Relaxed point defects in NaBeN (P4/nmm)

Each is one defect in a periodic cell, named by the atoms that it adds and removes. Nearby atoms may have rearranged, and its site needn't be the most stable one. Unless it was free, the lattice is the bulk crystal's, which may come from another functional.

One N vacancy (Be32N31Na32, net moment 1 μB), relaxed in r2SCAN:
95
Lattice="6.2267 6.2267 -5.8635 6.2267 -6.2267 -5.8635 -6.2267 -6.2267 -5.8635" pbc="T T T"
Na 3.985 -2.428 -13.771
Na 4.029 -5.448 -13.673
Na 7.005 -2.472 -13.673
N 2.361 -6.987 -12.653
N 2.361 -3.91 -12.653
N 5.461 -3.905 -12.435
Be 0.778 -10.047 -12.017
Be 0.778 -0.849 -12.017
Be 2.34 -8.549 -11.823
Be 0.778 -7.001 -11.81
Be 0.778 -3.896 -11.81
Be 2.34 -2.348 -11.823
Be 3.904 -0.783 -11.823
Be 10.106 -0.783 -11.823
Be 3.899 -7.006 -11.676
Be 2.34 -5.448 -11.733
Be 3.899 -3.891 -11.676
Be 5.447 -2.342 -11.676
Be 8.563 -2.342 -11.676
Be 7.005 -0.784 -11.733
Be 5.445 -5.448 -11.565
Be 7.005 -3.888 -11.565
N 0.778 -8.599 -11.014
N 0.778 -2.298 -11.014
N 0.778 -5.448 -10.887
N 3.848 -2.291 -10.87
N 7.005 0.778 -10.887
N 3.842 -5.448 -10.756
N 7.005 -2.285 -10.756
Na -0.708 -10.189 -9.891
Na -0.708 -0.708 -9.891
Na 2.264 -0.708 -9.891
Na -0.711 -7.073 -9.744
Na 2.268 -7.073 -9.744
Na -0.711 -3.824 -9.744
Na 2.268 -3.824 -9.744
Na 5.38 -0.711 -9.744
Na 8.63 -0.711 -9.744
Na 5.388 -3.831 -9.617
Na -2.223 -5.448 -8.043
Na 3.78 -5.448 -8.043
Na 7.005 -2.223 -8.043
Na 7.005 3.78 -8.043
Na 0.778 -5.448 -7.921
Na -2.242 -2.242 -7.908
Na 3.799 -2.242 -7.908
Na 7.005 0.778 -7.921
Na 3.799 3.799 -7.908
Na 0.778 -2.198 -7.81
Na 3.755 0.778 -7.81
Na 0.778 0.778 -7.66
N -3.888 -7.009 -6.925
N -3.888 -3.888 -6.925
N 5.445 -3.888 -6.925
N -0.76 -7.031 -6.789
N 2.317 -7.031 -6.789
N -0.76 -3.866 -6.789
N 2.317 -3.866 -6.789
N 5.422 -0.76 -6.789
N 5.422 2.317 -6.789
N -0.765 -0.765 -6.571
N 2.322 -0.765 -6.571
N 2.322 2.322 -6.571
Be -3.821 -5.448 -6.154
Be 5.377 -5.448 -6.154
Be -2.322 -3.887 -5.959
Be 3.879 -3.887 -5.959
Be 5.444 -2.322 -5.959
Be 5.444 3.879 -5.959
Be -0.774 -5.448 -5.946
Be 2.331 -5.448 -5.946
Be 0.778 -3.886 -5.87
Be 5.443 0.778 -5.87
Be -0.779 -2.328 -5.813
Be 2.336 -2.328 -5.813
Be 3.884 -0.779 -5.813
Be 3.884 2.336 -5.813
Be 0.778 -0.782 -5.702
Be 2.338 0.778 -5.702
N -2.372 -5.448 -5.151
N 3.929 -5.448 -5.151
N -2.379 -2.379 -5.006
N 3.936 -2.379 -5.006
N 3.936 3.936 -5.006
N 0.778 -2.385 -4.893
N 3.941 0.778 -4.893
N 0.778 0.778 -4.794
Na -3.962 -3.962 -4.027
Na -0.847 -3.959 -3.881
Na 2.403 -3.959 -3.881
Na -0.839 -0.839 -3.754
Na 2.396 -0.839 -3.754
Na 2.396 2.396 -3.754
Na 0.778 0.778 -2.248
N -0.782 -0.782 -1.061
